Relaxed crystal structures

NaSnN (P63mc), relaxed in HSE06+D3:
{"group": "P6_3mc", "cell": {"a": 3.276, "c": 10.593}, "sites": [["Na", "2b", "1/3", "2/3", 0], ["Sn", "2a", 0, 0, 0.2477], ["N", "2b", "1/3", "2/3", 0.6484]]}

LiBeSb (P63mc), relaxed in HSE06+D3:
{"group": "P6_3mc", "cell": {"a": 4.055, "c": 6.55}, "sites": [["Li", "2a", 0, 0, 0], ["Be", "2b", "1/3", "2/3", 0.1456], ["Sb", "2b", "1/3", "2/3", 0.7623]]}

KSnAs (P63mc), relaxed in HSE06+D3:
{"group": "P6_3mc", "cell": {"a": 4.046, "c": 12.529}, "sites": [["K", "2b", "1/3", "2/3", 0], ["Sn", "2a", 0, 0, 0.2154], ["As", "2b", "1/3", "2/3", 0.3209]]}

BiTeCl (P63mc), relaxed in HSE06+D3:
{"group": "P6_3mc", "cell": {"a": 4.204, "c": 12.214}, "sites": [["Bi", "2b", "1/3", "2/3", 0], ["Te", "2b", "1/3", "2/3", 0.3581], ["Cl", "2a", 0, 0, 0.1362]]}

LiZnSb (P63mc), relaxed in HSE06+D3:
{"group": "P6_3mc", "cell": {"a": 4.346, "c": 6.983}, "sites": [["Li", "2a", 0, 0, 0], ["Zn", "2b", "1/3", "2/3", 0.1719], ["Sb", "2b", "1/3", "2/3", 0.7878]]}

KSnSb (P63mc), relaxed in HSE06+D3:
{"group": "P6_3mc", "cell": {"a": 4.3, "c": 12.795}, "sites": [["K", "2b", "1/3", "2/3", 0], ["Sn", "2a", 0, 0, 0.1993], ["Sb", "2b", "1/3", "2/3", 0.3108]]}

NaSnP (P63mc), relaxed in HSE06+D3:
{"group": "P6_3mc", "cell": {"a": 3.827, "c": 11.248}, "sites": [["Na", "2b", "1/3", "2/3", 0], ["Sn", "2a", 0, 0, 0.2176], ["P", "2b", "1/3", "2/3", 0.3338]]}

NaGeN (P63mc), relaxed in HSE06+D3:
{"group": "P6_3mc", "cell": {"a": 3.021, "c": 10.177}, "sites": [["Na", "2b", "1/3", "2/3", 0], ["Ge", "2a", 0, 0, 0.2451], ["N", "2b", "1/3", "2/3", 0.3343]]}

LiSnN (P63mc), relaxed in HSE06+D3:
{"group": "P6_3mc", "cell": {"a": 3.192, "c": 9.54}, "sites": [["Li", "2b", "1/3", "2/3", 0], ["Sn", "2a", 0, 0, 0.2377], ["N", "2b", "1/3", "2/3", 0.6188]]}

CdBr2 (P63mc), relaxed in HSE06+D3:
{"group": "P6_3mc", "cell": {"a": 3.97, "c": 12.31}, "sites": [["Cd", "2b", "1/3", "2/3", 0], ["Br", "2a", 0, 0, 0.1263], ["Br", "2b", "1/3", "2/3", 0.3738]]}

LiBeSb (F-43m), relaxed in HSE06+D3:
{"group": "F-43m", "cell": {"a": 5.717}, "sites": [["Li", "4a", 0, 0, 0], ["Be", "4c", 0.25, 0.25, 0.25], ["Sb", "4b", 0.5, 0.5, 0.5]]}
